Relaxed surfaces of Nd2O3 (P-3m1)

Miller indices refer to the conventional cell with roughly a = 3.8 Å, c = 6.0 Å. A slab's termination, or an adsorbate's site, needn't be the most stable one. Unless it was free, the lattice is the bulk crystal's, which may come from another functional.

A (0001) slab (6 Nd and 9 O atoms), relaxed in r2SCAN:
15
Lattice="3.8506 0 0 -1.9253 3.3347 0 0 0 31.8566" pbc="T T F"
O 0 2.223 7.759
Nd 1.925 1.112 8.396
O 0 0 9.908
Nd 0 2.223 11.392
O 1.925 1.112 12.037
O 0 2.223 13.79
Nd 1.925 1.112 14.434
O 0 0 15.928
Nd 0 2.223 17.422
O 1.925 1.112 18.066
O 0 2.223 19.819
Nd 1.925 1.112 20.464
O 0 0 21.948
Nd 0 2.223 23.461
O 1.925 1.112 24.098

A (01-11) slab (10 Nd and 15 O atoms), relaxed in r2SCAN:
25
Lattice="3.8506 0 0 -1.9253 6.8906 0 0 0 29.014" pbc="T T F"
O 1.925 3.858 7.79
Nd 0 4.943 8.437
O 0 0.107 8.824
Nd 1.925 1.835 8.973
O 0 2.942 9.621
O 0 5.498 10.669
Nd 1.925 6.63 11.295
O 1.925 1.607 11.496
Nd 0 3.436 11.857
O 1.925 4.539 12.515
O 0 0.292 13.581
Nd 1.925 1.374 14.272
O 0 3.228 14.507
Nd 1.925 5.081 14.742
O 0 6.164 15.433
O 1.925 1.917 16.499
Nd 0 3.019 17.157
O 1.925 4.848 17.518
Nd 0 6.716 17.719
O 0 0.958 18.345
O 0 3.513 19.393
Nd 1.925 4.62 20.041
O 0 6.348 20.19
Nd 0 1.513 20.577
O 1.925 2.597 21.224

A (01-12) slab (24 Nd and 36 O atoms), relaxed in r2SCAN:
60
Lattice="7.7012 0 0 0 8.9912 0 0 0 28.9386" pbc="T T F"
O 0 5.434 7.898
O 3.851 5.884 7.91
O 0 8.413 8.046
Nd 1.755 6.882 8.164
Nd 5.946 6.882 8.164
Nd 3.851 4.333 9.7
Nd 0 4.143 9.771
O 1.862 5.5 9.983
O 5.839 5.5 9.983
O 2.064 8.328 10.014
O 5.637 8.328 10.014
Nd 0 0.493 10.115
O 2.059 2.573 10.107
O 5.642 2.573 10.107
Nd 3.851 0.738 10.486
Nd 1.935 6.782 11.871
Nd 5.766 6.782 11.871
O 0 8.021 11.996
O 3.851 4.964 12.149
O 0 1.821 12.227
O 0 4.888 12.184
O 3.851 8.043 12.237
O 3.851 1.853 12.446
Nd 1.889 3.091 12.597
Nd 5.812 3.091 12.597
Nd 0 0.229 14.011
Nd 3.851 0.272 14.177
O 1.897 1.49 14.396
O 5.804 1.49 14.396
O 1.897 4.361 14.543
O 5.804 4.361 14.543
O 1.827 7.421 14.469
O 5.874 7.421 14.469
Nd 3.851 5.579 14.761
Nd 0 5.621 14.928
Nd 1.889 2.759 16.342
Nd 5.812 2.759 16.342
O 3.851 3.997 16.493
O 0 4.029 16.711
O 3.851 6.799 16.702
O 3.851 0.886 16.79
O 0 0.962 16.755
O 0 6.82 16.943
Nd 1.935 8.06 17.068
Nd 5.766 8.06 17.068
Nd 3.851 5.112 18.453
O 2.059 3.277 18.831
O 5.642 3.277 18.831
Nd 0 5.357 18.824
O 2.064 6.514 18.924
O 5.637 6.514 18.924
O 1.862 0.351 18.956
O 5.839 0.351 18.956
Nd 3.851 1.518 19.239
Nd 0 1.707 19.168
Nd 1.755 7.959 20.774
Nd 5.946 7.959 20.774
O 0 6.428 20.893
O 0 0.417 21.041
O 3.851 8.958 21.029

A (10-11) slab (20 Nd and 30 O atoms), relaxed in r2SCAN:
50
Lattice="3.8506 0 0 0 13.7813 0 0 0 30.2351" pbc="T T F"
O 1.8 4.096 8.287
O 1.981 11.603 8.39
O 0.267 8.13 8.467
Nd 2.198 9.471 8.962
Nd 1.753 6.236 9.156
Nd 3.721 3.265 9.284
Nd 0.039 12.565 9.481
O 3.837 1.131 10.243
O 3.771 5.492 10.255
O 3.826 10.431 10.743
O 1.989 7.923 10.803
O 1.941 12.85 10.841
O 1.913 3.379 11.078
Nd 1.907 1.168 11.78
Nd 0.061 8.223 11.976
Nd 0.001 4.352 12.466
Nd 1.945 11.287 12.462
O 0.015 6.517 13.498
O 0.007 2.039 13.593
O 1.935 13.403 13.57
O 1.938 8.931 13.66
O 0.014 11.318 13.714
O 1.931 4.483 13.758
Nd 0.009 13.453 14.814
Nd 1.941 6.559 14.851
Nd 1.928 2.811 15.34
Nd 0.009 9.698 15.377
O 1.938 4.887 16.432
O 1.931 0.438 16.53
O 0.004 11.833 16.477
O 0.011 7.331 16.598
O 1.934 9.748 16.621
O 0.003 2.853 16.693
Nd 0.017 5.018 17.725
Nd 1.924 11.864 17.728
Nd 3.808 1.147 18.215
Nd 1.962 8.202 18.41
O 1.956 5.991 19.113
O 1.928 10.301 19.349
O 1.88 1.447 19.387
O 0.043 12.72 19.448
O 0.098 3.878 19.935
O 0.032 8.239 19.948
Nd 3.83 10.586 20.709
Nd 0.148 6.104 20.907
Nd 2.116 3.134 21.035
Nd 1.671 13.68 21.229
O 3.602 1.24 21.724
O 1.888 11.548 21.8
O 2.069 5.274 21.903
